Relaxed point defects in Mg2AgInSe4 (Pmn21)

Each is one defect in a periodic cell, named by the atoms that it adds and removes. Nearby atoms may have rearranged, and its site needn't be the most stable one. Unless it was free, the lattice is the bulk crystal's, which may come from another functional.

Se in place of one Ag atom (Ag5In6Mg12Se25, charge +1), loosely relaxed in r2SCAN:
48
Lattice="0 7.2987 -6.9514 8.5795 0 -6.9514 -8.5795 -7.2987 -6.9514" pbc="T T T"
Se -0.003 -1.156 -18.17
In 0 1.319 -17.325
Se 0.01 -5.956 -14.805
Se -2.271 -2.497 -14.774
Se 2.26 -2.453 -14.803
Se 0.015 1.364 -14.774
Se 6.439 4.877 -14.825
Se -4.276 1.257 -14.715
Se 4.311 1.305 -14.671
Mg -2.137 -4.942 -13.87
Mg -2.109 2.456 -13.943
Mg 2.122 2.484 -13.942
In -4.379 -1.157 -13.842
Se -0.027 -1.988 -13.567
Se -2.158 2.473 -11.364
Se 2.148 2.473 -11.358
Se -2.155 -4.885 -11.314
Se 2.14 -4.872 -11.348
Se -4.306 -1.298 -11.262
Se 4.301 -1.292 -11.283
Se 6.467 2.476 -11.329
Se 4.309 5.957 -11.314
Se -0.01 -1.273 -11.163
Mg -6.495 -2.399 -10.491
In -0.007 1.374 -10.502
Mg 6.482 4.902 -10.489
Ag -4.356 -6.149 -10.42
Mg -2.24 -2.52 -10.406
Mg 2.234 -2.512 -10.419
Ag -4.289 1.21 -10.35
Ag 4.291 1.222 -10.382
Mg 2.151 4.89 -10.449
Se 2.178 -2.407 -7.871
Se 0.004 1.335 -7.898
Se 2.189 4.852 -7.862
Se -2.187 -2.414 -7.849
Se 4.297 1.227 -7.736
Mg -6.433 -4.892 -6.952
Ag 0.011 -1.159 -6.953
In 4.316 -1.245 -6.968
Mg 2.153 2.426 -6.969
Mg -2.104 2.48 -6.96
In -4.214 -1.126 -6.9
Ag 0.023 6.131 -6.938
Se 2.108 2.48 -4.39
Se 0.016 -1.211 -4.296
Mg -2.118 -2.409 -3.495
In -0.004 1.259 -3.5

Se in place of one Ag atom (Ag5In6Mg12Se25, charge +2, atomic moments summing to 0.6 μB), relaxed in r2SCAN:
48
Lattice="0 7.2987 -6.9514 8.5795 0 -6.9514 -8.5795 -7.2987 -6.9514" pbc="T T T"
Se 0.001 -1.212 -18.164
In -0.007 1.246 -17.385
Se 0.005 -5.932 -14.789
Se 2.274 -2.421 -14.778
Se 0.012 1.317 -14.756
Se 6.437 4.882 -14.804
Se -2.258 -2.471 -14.748
Se -4.288 1.241 -14.742
Se 4.343 1.277 -14.686
Mg -2.167 -4.982 -13.866
Mg -2.173 2.426 -13.892
Mg 2.195 2.45 -13.902
In -4.419 -1.159 -13.834
Se -0.016 -1.661 -13.703
Se -2.138 -4.886 -11.305
Se 2.111 -4.868 -11.341
Se -4.3 -1.291 -11.259
Se 4.312 -1.299 -11.28
Se -2.173 2.484 -11.336
Se 2.16 2.479 -11.339
Se 6.462 2.457 -11.319
Se 4.303 5.95 -11.322
Se -0.003 -1.208 -11.244
Ag -4.352 -6.159 -10.458
Mg -6.466 -2.422 -10.49
In -0.007 1.45 -10.456
Mg 6.456 4.874 -10.498
Mg -2.227 -2.506 -10.433
Mg 2.236 -2.5 -10.433
Ag -4.316 1.214 -10.367
Ag 4.296 1.209 -10.384
Mg 2.147 4.908 -10.442
Se -2.153 -2.473 -7.872
Se 2.147 -2.454 -7.885
Se 0.001 1.314 -7.876
Se 2.173 4.84 -7.855
Se 4.274 1.21 -7.742
In 4.291 -1.267 -6.974
Mg 2.147 2.414 -6.951
Mg -6.424 -4.913 -6.949
Ag 0.005 -1.17 -6.943
In -4.141 -1.138 -6.889
Mg -2.098 2.484 -6.947
Ag 0.023 6.151 -6.944
Se 2.111 2.468 -4.376
Se 0.014 -1.207 -4.292
Mg -2.11 -2.39 -3.467
In -0.004 1.257 -3.488

Se in place of one Mg atom (Ag6In6Mg11Se25, charge +2), relaxed in r2SCAN:
48
Lattice="0 7.2987 -6.9514 8.5795 0 -6.9514 -8.5795 -7.2987 -6.9514" pbc="T T T"
Se 0.007 -1.244 -18.154
In -0.068 1.205 -17.37
Se 0.027 -6.028 -14.774
Se -2.187 -2.443 -14.815
Se -4.243 1.186 -14.8
Se 0.03 1.306 -14.788
Se 6.402 4.845 -14.798
Se 2.106 -2.393 -14.743
Se 4.275 1.217 -14.704
Mg -2.182 -4.826 -13.869
In -4.329 -1.329 -13.882
Mg 2.158 2.44 -13.874
Mg -2.098 2.461 -13.89
Ag -0.1 -1.152 -13.826
Se -2.108 -4.82 -11.306
Se 2.161 -4.848 -11.314
Se -4.307 -1.317 -11.287
Se 4.306 -1.322 -11.276
Se 2.114 2.447 -11.318
Se 6.458 2.438 -11.308
Se -2.129 2.459 -11.337
Se 4.292 5.952 -11.308
Se -0.012 -1.207 -11.205
Ag -4.283 -6.141 -10.492
Mg -6.442 -2.471 -10.485
Mg -2.141 -2.395 -10.42
Mg 2.136 -2.316 -10.408
Ag -4.242 1.176 -10.374
Ag 4.258 1.194 -10.397
In -0.009 1.275 -10.415
Mg 2.149 4.857 -10.438
Mg 6.424 4.855 -10.445
Se -2.168 -2.452 -7.854
Se 2.166 -2.467 -7.856
Se 2.145 4.837 -7.858
Se -0.006 1.324 -7.821
Se 4.331 1.213 -7.744
In 4.284 -1.257 -6.956
Mg 2.166 2.405 -7.004
Se -6.436 -4.822 -6.939
In -4.198 -1.218 -6.889
Ag 0.014 -1.178 -6.921
Mg -2.141 2.434 -6.949
Ag -0.025 6.046 -6.912
Se 2.153 2.44 -4.408
Se 0.009 -1.241 -4.261
In 0.024 1.24 -3.602
Mg -2.129 -2.433 -3.464

Se in place of one Mg atom (Ag6In6Mg11Se25, charge -2), loosely relaxed in r2SCAN:
48
Lattice="0 7.2987 -6.9514 8.5795 0 -6.9514 -8.5795 -7.2987 -6.9514" pbc="T T T"
Se 0.013 -1.348 -18.107
In 0.049 1.159 -17.321
Se 1.857 -1.465 -14.869
Se -2.368 -2.561 -14.777
Se -4.121 1.132 -14.843
Se 6.467 4.846 -14.811
Se 0.108 -5.866 -14.721
Se -0.041 1.362 -14.711
Se 4.456 1.196 -14.589
Mg -2.093 -4.982 -13.878
Mg 2.23 2.298 -13.95
Mg -2.185 2.501 -13.917
In -4.407 -1.212 -13.832
Ag -0.483 -1.151 -13.709
Se 2.024 -4.966 -11.456
Se 4.275 5.834 -11.352
Se -2.113 -4.931 -11.299
Se 4.263 -1.411 -11.291
Se -2.201 2.381 -11.314
Se 2.079 2.404 -11.345
Se 6.459 2.399 -11.286
Se -4.32 -1.355 -11.234
Se -0.03 -1.288 -11.123
Ag -4.338 -6.225 -10.545
Mg 2.124 -2.636 -10.498
In -0.054 1.211 -10.454
Mg -2.192 -2.518 -10.395
Ag 4.246 1.121 -10.423
Mg 2.115 4.812 -10.404
Mg 6.441 4.82 -10.391
Ag -4.531 1.237 -10.255
Mg -6.349 -2.615 -10.195
Se 2.203 -2.556 -7.894
Se 0.045 1.344 -7.85
Se -5.521 -3.774 -7.799
Se -1.984 -2.374 -7.824
Se 2.078 4.851 -7.829
Se 4.296 1.16 -7.738
In -4.266 -1.436 -6.963
In 4.294 -1.334 -7.003
Mg 2.179 2.435 -6.962
Ag 0.179 -1.136 -6.887
Mg -2.064 2.457 -6.903
Ag -0.076 6.306 -6.829
Se 2.06 2.372 -4.415
Se -0.008 -1.267 -4.242
Mg -2.154 -2.499 -3.492
In -0.029 1.198 -3.334

Se in place of one Mg atom (Ag6In6Mg11Se25, charge +1, atomic moments summing to 0.7 μB), relaxed in r2SCAN:
48
Lattice="0 7.2987 -6.9514 8.5795 0 -6.9514 -8.5795 -7.2987 -6.9514" pbc="T T T"
Se 0.012 -1.222 -18.153
In -0.032 1.239 -17.36
Se -0.072 -6.12 -14.781
Se -2.157 -2.48 -14.818
Se 2.111 -2.216 -14.828
Se -4.266 1.209 -14.755
Se 0.02 1.378 -14.783
Se 6.413 4.844 -14.812
Se 4.309 1.234 -14.694
Mg -2.196 -4.867 -13.899
In -4.266 -1.235 -13.934
Mg -2.166 2.416 -13.916
Mg 2.176 2.439 -13.883
Se 1.685 -4.544 -13.766
Ag -0.136 -1.082 -13.839
Se 2.205 -4.892 -11.257
Se -2.1 -4.843 -11.331
Se -4.283 -1.357 -11.325
Se 4.303 -1.337 -11.293
Se 2.127 2.438 -11.323
Se 6.48 2.442 -11.318
Se -2.105 2.45 -11.343
Se 4.305 5.939 -11.312
Se 0.001 -1.226 -11.207
Mg -6.431 -2.457 -10.5
Ag -4.252 -6.161 -10.413
Mg -2.138 -2.425 -10.43
Mg 2.143 -2.38 -10.407
Ag -4.175 1.1 -10.37
Ag 4.287 1.186 -10.407
In 0.005 1.256 -10.424
Mg 2.156 4.849 -10.436
Mg 6.449 4.86 -10.435
Se -2.166 -2.463 -7.858
Se 2.217 4.816 -7.866
Se 2.181 -2.462 -7.849
Se 0.004 1.321 -7.827
Se 4.292 1.2 -7.749
In 4.298 -1.262 -6.954
Mg -2.124 2.44 -6.95
Mg 2.161 2.411 -6.967
In -4.208 -1.224 -6.919
Ag 0.007 -1.191 -6.935
Ag 0.042 5.943 -6.896
Se 2.157 2.426 -4.378
Se 0.016 -1.249 -4.27
In 0.029 1.23 -3.558
Mg -2.126 -2.442 -3.481

Se in place of one Mg atom (Ag6In6Mg11Se25, charge -1, atomic moments summing to 0.6 μB), loosely relaxed in r2SCAN:
48
Lattice="0 7.2987 -6.9514 8.5795 0 -6.9514 -8.5795 -7.2987 -6.9514" pbc="T T T"
Se 0.036 -1.342 -18.081
In 0.068 1.168 -17.3
Se 0.209 -5.884 -14.763
Se -2.257 -2.545 -14.769
Se 2.009 -1.596 -14.842
Se -4.185 1.072 -14.841
Se 6.493 4.921 -14.797
Se -0.049 1.383 -14.694
Se 4.4 1.398 -14.628
Mg -2.009 -4.948 -13.865
In -4.369 -1.29 -13.858
Mg -2.256 2.42 -13.873
Mg 2.152 2.434 -13.896
Ag -0.371 -1.098 -13.695
Se 2.035 -4.954 -11.424
Se -2.084 -4.941 -11.295
Se -4.334 -1.378 -11.256
Se -2.2 2.385 -11.287
Se 2.089 2.381 -11.312
Se 6.495 2.388 -11.284
Se 4.29 5.811 -11.346
Se 4.259 -1.392 -11.237
Se -0.045 -1.303 -11.102
Ag -4.282 -6.255 -10.538
Mg 2.107 -2.629 -10.46
Mg -2.212 -2.525 -10.415
Ag 4.282 1.147 -10.385
In -0.06 1.202 -10.441
Mg 2.117 4.805 -10.424
Mg 6.456 4.807 -10.392
Mg -6.378 -2.658 -10.298
Ag -4.497 1.189 -10.326
Se -5.905 -3.995 -7.856
Se 2.153 -2.461 -7.867
Se 2.106 4.812 -7.853
Se -2.268 -2.443 -7.816
Se 0.012 1.301 -7.841
Se 4.377 1.189 -7.725
In 4.296 -1.299 -6.986
Mg 2.192 2.382 -7.036
Ag -0.041 -1.22 -6.937
In -4.238 -1.061 -6.85
Mg -2.026 2.533 -6.897
Ag 0.025 6.271 -6.817
Se 2.123 2.326 -4.494
Se -0.009 -1.283 -4.271
Mg -2.139 -2.488 -3.474
In 0.042 1.191 -3.415

Se in place of one In atom (Ag6In5Mg12Se25, charge +1), relaxed in r2SCAN:
48
Lattice="0 7.2987 -6.9514 8.5795 0 -6.9514 -8.5795 -7.2987 -6.9514" pbc="T T T"
Se -0.003 -1.229 -18.199
Se -0.048 1.307 -17.396
Se -0.002 -5.985 -14.761
Se -2.16 -2.457 -14.787
Se 2.176 -2.45 -14.767
Se -0.005 1.308 -14.827
Se 6.409 4.841 -14.79
Se -4.296 1.217 -14.668
Se 4.32 1.206 -14.695
Mg -2.154 -4.888 -13.936
In -4.294 -1.271 -13.912
Ag -0.001 -1.181 -13.868
Mg 2.202 2.438 -13.933
Mg -2.182 2.454 -13.906
Se 2.11 2.444 -11.361
Se -2.193 -4.88 -11.277
Se 2.141 -4.901 -11.276
Se 4.297 -1.35 -11.296
Se -4.268 -1.338 -11.308
Se -2.092 2.472 -11.334
Se 6.455 2.453 -11.31
Se 4.28 5.981 -11.299
Se 0.01 -1.216 -11.233
Ag -4.409 -6.113 -10.381
Mg -6.412 -2.396 -10.385
Mg -2.124 -2.389 -10.408
Mg 2.143 -2.409 -10.419
Ag -4.204 1.166 -10.397
Ag 4.268 1.18 -10.41
In 0.009 1.261 -10.412
Mg 2.135 4.86 -10.446
Mg 6.405 4.861 -10.416
Se 2.167 -2.455 -7.855
Se 2.173 4.842 -7.863
Se -2.147 -2.449 -7.849
Se 0.007 1.33 -7.822
Se 4.288 1.216 -7.736
Mg -6.442 -4.879 -6.963
In 4.291 -1.259 -6.952
Mg 2.155 2.434 -6.957
In -4.267 -1.261 -6.939
Ag 0.016 -1.174 -6.912
Mg -2.134 2.431 -6.939
Ag 0.007 6.087 -6.937
Se 2.091 2.517 -4.373
Se 0.01 -1.205 -4.258
Mg -2.121 -2.412 -3.462
In -0.004 1.262 -3.467

Ag in place of one Se atom (Ag7In6Mg12Se23, charge +1), loosely relaxed in r2SCAN:
48
Lattice="0 7.2987 -6.9514 8.5795 0 -6.9514 -8.5795 -7.2987 -6.9514" pbc="T T T"
Se -0.06 -1.04 -18.133
In 0.348 1.52 -17.435
Ag 2.631 2.593 -16.562
Se -0.008 -6.029 -14.851
Se -2.203 -2.511 -14.831
Se 2.069 -2.419 -14.821
Se 6.401 4.86 -14.786
Se -4.206 1.173 -14.666
Se -0.046 1.319 -14.713
Se 4.204 1.241 -14.613
Mg -2.115 -4.895 -13.901
In -4.302 -1.309 -13.941
Ag -0.135 -1.168 -13.886
Mg -2.131 2.43 -13.842
Mg 1.99 2.391 -13.677
Se -1.97 -4.825 -11.353
Se -4.345 -1.433 -11.336
Se 4.216 -1.374 -11.342
Se 6.385 2.509 -11.342
Se 4.223 5.978 -11.258
Se -0.122 -1.14 -11.219
Se -2.147 2.484 -11.25
Se 2.141 2.455 -11.158
Mg -6.589 -2.303 -10.469
Ag -4.068 -6.113 -10.401
Mg -2.188 -2.48 -10.431
Mg 1.995 -2.212 -10.441
Ag 4.331 1.098 -10.351
Mg 6.436 4.958 -10.443
Ag -3.899 0.843 -10.257
In -0.019 1.306 -10.327
Mg 2.084 4.89 -10.339
Mg -6.338 -4.923 -8.242
Se -2.22 -2.474 -7.856
Se 2.206 -2.524 -7.859
Se 2.12 4.807 -7.768
Se 4.284 1.207 -7.689
Se -0.001 1.314 -7.722
In -4.35 -1.312 -7.003
Ag -0.019 -1.245 -6.977
Mg -2.171 2.453 -6.956
In 4.303 -1.258 -6.895
Mg 2.172 2.409 -6.827
Ag -0.02 6.107 -6.844
Se -0.049 -1.272 -4.307
Se 2.1 2.438 -4.157
In -0.162 1.193 -3.54
Mg -2.2 -2.395 -3.443

Ag in place of one Se atom (Ag7In6Mg12Se23, charge +3), loosely relaxed in r2SCAN:
48
Lattice="0 7.2987 -6.9514 8.5795 0 -6.9514 -8.5795 -7.2987 -6.9514" pbc="T T T"
In -0.007 1.073 -18.474
Se 0.001 -1.381 -17.935
Se -2.329 -2.511 -14.892
Se -4.249 1.123 -14.814
Se 4.404 1.187 -14.72
Se -0.033 -5.902 -14.614
Se 6.435 4.852 -14.645
Ag -0.008 -1.982 -14.078
Mg -2.318 -4.872 -13.951
In -4.342 -1.278 -13.847
Mg -2.57 2.576 -13.688
Mg 2.635 2.59 -13.652
Se 2.21 -4.982 -11.464
Se -2.213 -4.982 -11.374
Se 0.005 -1.332 -11.43
Se -4.228 -1.415 -11.285
Se 4.325 -1.437 -11.303
Se 6.439 2.306 -11.27
Se 4.193 5.785 -11.35
Se -2.173 2.395 -11.231
Se 2.129 2.388 -11.226
Mg 2.176 -2.583 -10.589
In -0.024 1.179 -10.577
Ag -4.344 -6.343 -10.516
Mg -2.127 -2.579 -10.5
Mg -6.349 -2.528 -10.462
Mg 6.345 4.753 -10.511
Ag -4.327 1.037 -10.397
Ag 4.272 1.039 -10.398
Mg 2.158 4.773 -10.224
Ag 0.089 -1.238 -8.768
Se 2.211 -2.598 -7.977
Se -2.098 -2.538 -7.881
Se -6.227 -2.446 -7.894
Se 0.023 1.398 -7.895
Se 4.199 1.155 -7.766
Se 2.089 4.833 -7.672
Mg -6.314 -4.873 -7.098
In 4.248 -1.278 -6.973
In -4.163 -1.235 -6.917
Mg -2.105 2.426 -6.877
Mg 2.174 2.405 -6.841
Ag -0.022 6.204 -6.693
Ag -0.068 -0.535 -6.196
Se 2.098 2.33 -4.274
Se -0.02 -1.332 -3.873
Mg -2.205 -2.513 -3.29
In -0.03 1.204 -3.341

Ag in place of one Se atom (Ag7In6Mg12Se23, charge -1), relaxed in r2SCAN:
48
Lattice="0 7.2987 -6.9514 8.5795 0 -6.9514 -8.5795 -7.2987 -6.9514" pbc="T T T"
Se 0 -1.33 -18.424
In 0.055 1.158 -17.232
Se 0.036 -5.877 -14.886
Se -2.134 -2.378 -14.884
Se 2.153 -2.362 -14.924
Se 6.363 4.87 -14.817
Se -4.126 1.298 -14.723
Se 4.157 1.246 -14.602
Ag -0.019 0.904 -14.545
Mg -2.14 -4.817 -13.973
In -4.228 -1.157 -13.902
Mg -1.985 2.436 -13.659
Mg 1.956 2.415 -13.664
Ag 0.018 -1.685 -13.531
Se -2.063 -4.81 -11.461
Se 2.114 -4.8 -11.519
Se 6.438 2.443 -11.391
Se -4.272 -1.277 -11.3
Se 4.259 -1.33 -11.311
Se 4.305 5.99 -11.298
Se -2.249 2.483 -11.126
Se 2.19 2.507 -11.129
Se 0.005 -1.262 -10.987
Mg -6.482 -2.414 -10.596
Ag -4.155 -6.058 -10.453
In -0.026 1.303 -10.535
Mg 6.505 4.882 -10.546
Mg -2.192 -2.515 -10.418
Mg 2.177 -2.54 -10.401
Ag 4.361 1.13 -10.367
Mg 2.149 4.954 -10.393
Ag -4.523 1.218 -10.304
Se -0.025 1.377 -7.869
Se -2.191 -2.51 -7.816
Se 2.141 -2.525 -7.804
Se 2.245 4.907 -7.839
Se 4.289 1.222 -7.735
Mg -6.336 -4.807 -7.088
Ag -0.004 6.188 -7.134
In -4.301 -1.253 -6.965
Ag -0.021 -1.14 -6.997
Mg -2.202 2.434 -7.026
Mg 2.139 2.464 -7.004
In 4.247 -1.257 -6.943
Se 2.182 2.424 -4.425
Se -0.002 -1.204 -4.297
In 0.01 1.301 -3.571
Mg -2.157 -2.363 -3.468

Ag in place of one Se atom (Ag7In6Mg12Se23, charge -3), relaxed in r2SCAN:
48
Lattice="0 7.2987 -6.9514 8.5795 0 -6.9514 -8.5795 -7.2987 -6.9514" pbc="T T T"
Se 0.016 -1.319 -18.317
In 0.04 1.094 -17.108
Se 1.917 -2.418 -14.896
Se -0.067 -6.003 -14.82
Se -2.116 -2.311 -14.797
Se -4.409 1.288 -14.688
Se 6.426 4.741 -14.713
Ag -0.107 1.988 -14.604
Se 4.363 0.92 -14.531
Ag 0.06 -0.681 -14.184
Mg -2.151 -4.782 -13.956
In -4.278 -1.191 -13.85
Mg 2.512 2.363 -13.586
In -0.032 1.33 -11.986
Se -2.062 -4.978 -11.468
Se 2.105 -4.842 -11.332
Se 0.029 -1.234 -11.338
Se 6.45 2.461 -11.322
Se -4.24 -1.399 -11.245
Se -2.307 2.488 -11.205
Se 4.306 5.982 -11.229
Se 2.231 2.459 -11.066
Se 4.14 -1.28 -10.99
Mg -1.981 -2.595 -10.587
Mg -6.481 -2.484 -10.47
Ag -4.229 -6.038 -10.419
Mg 2.114 4.894 -10.427
Mg 6.489 4.885 -10.441
Mg 2.013 -2.477 -10.255
Ag -4.445 1.135 -10.222
Ag 4.4 1.177 -10.206
Se -1.205 -3.033 -8.199
Se -0.01 1.321 -8.025
Se 2.247 4.832 -7.841
Se 2.247 -2.562 -7.637
Se 4.284 1.24 -7.587
Mg -2.07 2.226 -6.982
Mg 2.001 2.355 -7.016
Ag 0.036 6.062 -7.042
Mg -6.575 -4.764 -6.935
In 4.358 -1.273 -6.903
Ag -0.043 -1.005 -6.919
In -4.204 -1.734 -6.785
Mg -2.834 -4.229 -6.682
Se 2.11 2.394 -4.421
Se -0.085 -1.252 -4.231
In -0.021 1.247 -3.508
Mg -2.281 -2.414 -3.366

Ag in place of one Se atom (Ag7In6Mg12Se23, charge +2, atomic moments summing to 0.5 μB), loosely relaxed in r2SCAN:
48
Lattice="0 7.2987 -6.9514 8.5795 0 -6.9514 -8.5795 -7.2987 -6.9514" pbc="T T T"
Se -0.073 -1.143 -18.199
In 0.064 1.303 -17.349
Ag 2.381 2.52 -16.414
Se 0.012 -6.021 -14.866
Se -2.196 -2.505 -14.817
Se 2.08 -2.424 -14.846
Se 6.403 4.835 -14.814
Se -4.177 1.174 -14.684
Se 0.023 1.299 -14.671
Se 4.19 1.239 -14.615
Mg -2.111 -4.915 -13.951
In -4.295 -1.299 -13.927
Ag -0.108 -1.224 -13.865
Mg -2.128 2.466 -13.877
Mg 2.067 2.397 -13.571
Se -2.015 -4.806 -11.374
Se 4.273 -1.37 -11.373
Se 6.385 2.486 -11.36
Se -4.332 -1.346 -11.323
Se -2.145 2.501 -11.296
Se 4.236 5.976 -11.274
Se -0.088 -1.116 -11.222
Se 2.155 2.462 -11.084
Mg -2.177 -2.43 -10.45
Mg -6.541 -2.316 -10.485
Ag -4.107 -6.124 -10.405
Mg 6.399 4.9 -10.426
Mg 2.08 -1.959 -10.334
Ag 4.356 1.079 -10.349
In -0.043 1.339 -10.319
Mg 2.103 4.916 -10.313
Ag -3.948 0.961 -10.24
Mg -6.312 -4.93 -8.286
Se -2.201 -2.457 -7.888
Se 2.183 -2.549 -7.845
Se 4.284 1.181 -7.699
Se -0.003 1.309 -7.727
Se 2.138 4.811 -7.749
In -4.345 -1.322 -7.033
Ag -0.028 -1.231 -6.97
Mg -2.165 2.44 -6.969
In 4.332 -1.277 -6.905
Ag -0.032 6.113 -6.933
Mg 2.176 2.401 -6.846
Se -0.01 -1.264 -4.32
Se 2.114 2.438 -4.179
In -0.151 1.195 -3.557
Mg -2.152 -2.386 -3.465

Ag in place of one Se atom (Ag7In6Mg12Se23, charge -4, atomic moments summing to 0.6 μB), relaxed in r2SCAN:
48
Lattice="0 7.2987 -6.9514 8.5795 0 -6.9514 -8.5795 -7.2987 -6.9514" pbc="T T T"
Se 0.064 -1.392 -18.325
In 0.018 1.005 -17.107
Se -2.104 -2.393 -14.863
Se -0.041 -6.027 -14.816
Se 1.904 -2.385 -14.781
Se 6.451 4.784 -14.704
Ag -0.152 1.934 -14.617
Se 4.293 1.065 -14.538
Ag -0.056 -0.713 -14.341
Mg -2.121 -4.78 -13.978
In -4.232 -1.05 -13.709
Mg 2.428 2.467 -13.595
In -0.075 1.241 -12.025
Se -2.026 -5.021 -11.486
Se 2.078 -4.883 -11.295
Se 0.012 -1.29 -11.343
Se 6.425 2.409 -11.326
Se -2.325 2.491 -11.24
Se 4.323 5.972 -11.229
Se 2.174 2.437 -11.085
Se 4.152 -1.319 -11.037
Se -4.203 -1.517 -10.931
Ag -4.246 -6.002 -10.472
Mg -1.96 -2.666 -10.501
Mg 6.511 4.839 -10.453
Mg 2.127 4.865 -10.399
Mg -6.456 -2.549 -10.343
Mg 2.019 -2.485 -10.279
Ag -4.436 1.076 -10.269
Ag 4.331 1.136 -10.223
Se -1.072 -3.043 -8.156
Se -0.065 1.31 -8.037
Se 2.287 4.793 -7.87
Se -4.413 -5.753 -7.842
Se 2.285 -2.473 -7.658
Se 4.281 1.267 -7.6
Mg 1.957 2.38 -7.065
Ag 0.139 6.033 -7.054
Mg -2.098 2.27 -6.984
Mg -6.575 -4.743 -6.908
In -4.165 -1.594 -6.907
In 4.391 -1.225 -6.889
Ag -0.012 -0.966 -6.862
Mg -2.833 -4.118 -6.709
Se 2.069 2.382 -4.461
Se -0.079 -1.277 -4.212
In -0.025 1.227 -3.503
Mg -2.284 -2.433 -3.357

Ag in place of one Mg atom (Ag7In6Mg11Se24, charge -1), relaxed in r2SCAN:
48
Lattice="0 7.2987 -6.9514 8.5795 0 -6.9514 -8.5795 -7.2987 -6.9514" pbc="T T T"
Se -0.003 -1.218 -18.169
In 0.03 1.269 -17.365
Se -0.049 -6.022 -14.791
Se -2.155 -2.475 -14.806
Se 2.143 -2.365 -14.839
Se -0.007 1.353 -14.755
Se 6.403 4.838 -14.824
Se -4.246 1.197 -14.719
Se 4.319 1.239 -14.66
Mg -2.131 -4.89 -13.917
In -4.259 -1.227 -13.924
Ag -0.009 -1.171 -13.869
Mg -2.174 2.419 -13.915
Mg 2.158 2.43 -13.927
Se -2.105 -4.857 -11.336
Se -4.275 -1.35 -11.317
Se 4.286 -1.332 -11.31
Se -2.128 2.446 -11.326
Se 2.115 2.456 -11.34
Se 6.454 2.459 -11.337
Se 4.295 5.956 -11.307
Se 2.144 -4.853 -11.235
Se 0.004 -1.224 -11.195
Ag -4.29 -6.113 -10.402
Mg 2.145 -2.454 -10.42
Mg -6.437 -2.424 -10.432
Mg -2.142 -2.449 -10.43
Ag -4.302 1.155 -10.372
Ag 4.278 1.182 -10.401
In -0.008 1.257 -10.442
Mg 2.137 4.867 -10.429
Mg 6.452 4.869 -10.425
Se 2.195 4.83 -7.856
Se -2.181 -2.45 -7.849
Se 2.174 -2.441 -7.836
Se 0.006 1.337 -7.837
Se 4.284 1.216 -7.735
In -4.327 -1.261 -6.978
In 4.3 -1.257 -6.953
Mg -2.134 2.439 -6.953
Ag -6.437 -4.835 -6.929
Ag -0.009 -1.183 -6.933
Mg 2.153 2.431 -6.942
Ag 0.01 6.094 -6.935
Se 2.102 2.447 -4.377
Se 0.001 -1.229 -4.272
Mg -2.145 -2.431 -3.5
In -0.019 1.253 -3.44

Ag in place of one In atom (Ag7In5Mg12Se24, charge -2), relaxed in r2SCAN:
48
Lattice="0 7.2987 -6.9514 8.5795 0 -6.9514 -8.5795 -7.2987 -6.9514" pbc="T T T"
Se 0.011 -1.28 -18.167
Ag -0.004 1.243 -17.331
Se -0.005 -5.968 -14.777
Se -2.168 -2.458 -14.828
Se 2.172 -2.465 -14.834
Se 6.401 4.851 -14.824
Se -4.282 1.215 -14.695
Se 4.291 1.227 -14.676
Se -0.005 1.326 -14.677
In -4.253 -1.247 -13.882
Ag 0.007 -1.158 -13.854
Mg -2.104 2.397 -13.895
Mg 2.093 2.399 -13.909
Mg -2.15 -4.843 -13.838
Se -2.145 -4.817 -11.355
Se 2.13 -4.799 -11.358
Se -4.295 -1.305 -11.284
Se 4.298 -1.3 -11.308
Se 6.436 2.438 -11.343
Se -2.132 2.464 -11.296
Se 2.127 2.477 -11.311
Se 4.302 5.953 -11.297
Se 0.003 -1.236 -11.162
Mg -2.165 -2.5 -10.455
Mg 2.162 -2.49 -10.456
Mg -6.488 -2.426 -10.483
In -0.006 1.251 -10.474
Mg 6.513 4.886 -10.467
Ag -4.221 -6.084 -10.417
Ag -4.386 1.234 -10.414
Ag 4.269 1.19 -10.384
Mg 2.15 4.882 -10.421
Se 2.199 4.845 -7.853
Se -2.183 -2.457 -7.845
Se 2.184 -2.455 -7.847
Se 0.004 1.344 -7.844
Se 4.293 1.216 -7.734
In -4.308 -1.264 -6.971
Mg -2.151 2.435 -6.967
Mg -6.41 -4.858 -6.894
In 4.288 -1.257 -6.939
Ag -0.002 -1.188 -6.934
Mg 2.155 2.435 -6.948
Ag 0.01 6.092 -6.863
Se 2.13 2.414 -4.38
Se 0.004 -1.207 -4.252
Mg -2.149 -2.421 -3.495
In -0.012 1.29 -3.459

Ag in place of one In atom (Ag7In5Mg12Se24, charge -1, atomic moments summing to 0.7 μB), relaxed in r2SCAN:
48
Lattice="0 7.2987 -6.9514 8.5795 0 -6.9514 -8.5795 -7.2987 -6.9514" pbc="T T T"
Se -0.025 -1.278 -18.188
Ag 0.003 1.211 -17.338
Se 0.013 -5.984 -14.789
Se -2.156 -2.468 -14.806
Se 2.16 -2.447 -14.824
Se 6.406 4.85 -14.817
Se -4.28 1.215 -14.703
Se 4.274 1.233 -14.688
Se -0.034 1.356 -14.702
Mg -2.118 -4.869 -13.87
In -4.258 -1.256 -13.905
Ag 0.004 -1.125 -13.871
Mg -2.132 2.411 -13.863
Mg 2.087 2.412 -13.899
Se 2.076 -4.813 -11.374
Se -2.085 -4.836 -11.32
Se -4.282 -1.332 -11.296
Se 4.296 -1.31 -11.307
Se 6.446 2.418 -11.341
Se -2.163 2.458 -11.275
Se 2.118 2.465 -11.308
Se 4.307 5.963 -11.29
Se 0.014 -1.225 -11.189
Mg -6.49 -2.395 -10.461
Ag -4.228 -6.073 -10.441
Mg -2.122 -2.456 -10.413
Mg 2.164 -2.471 -10.444
Ag -4.413 1.213 -10.42
Ag 4.271 1.186 -10.376
In -0.013 1.256 -10.446
Mg 2.152 4.875 -10.424
Mg 6.49 4.85 -10.448
Se 2.197 4.843 -7.855
Se -2.185 -2.455 -7.826
Se 2.183 -2.454 -7.848
Se 0.002 1.341 -7.83
Se 4.307 1.22 -7.714
In -4.312 -1.252 -6.965
Mg -2.157 2.434 -6.969
Mg 2.16 2.434 -6.957
Mg -6.412 -4.858 -6.942
In 4.293 -1.263 -6.941
Ag 0.004 -1.185 -6.936
Ag 0.016 6.089 -6.886
Se 2.152 2.45 -4.372
Se 0.014 -1.214 -4.261
Mg -2.142 -2.41 -3.486
In 0.003 1.27 -3.474
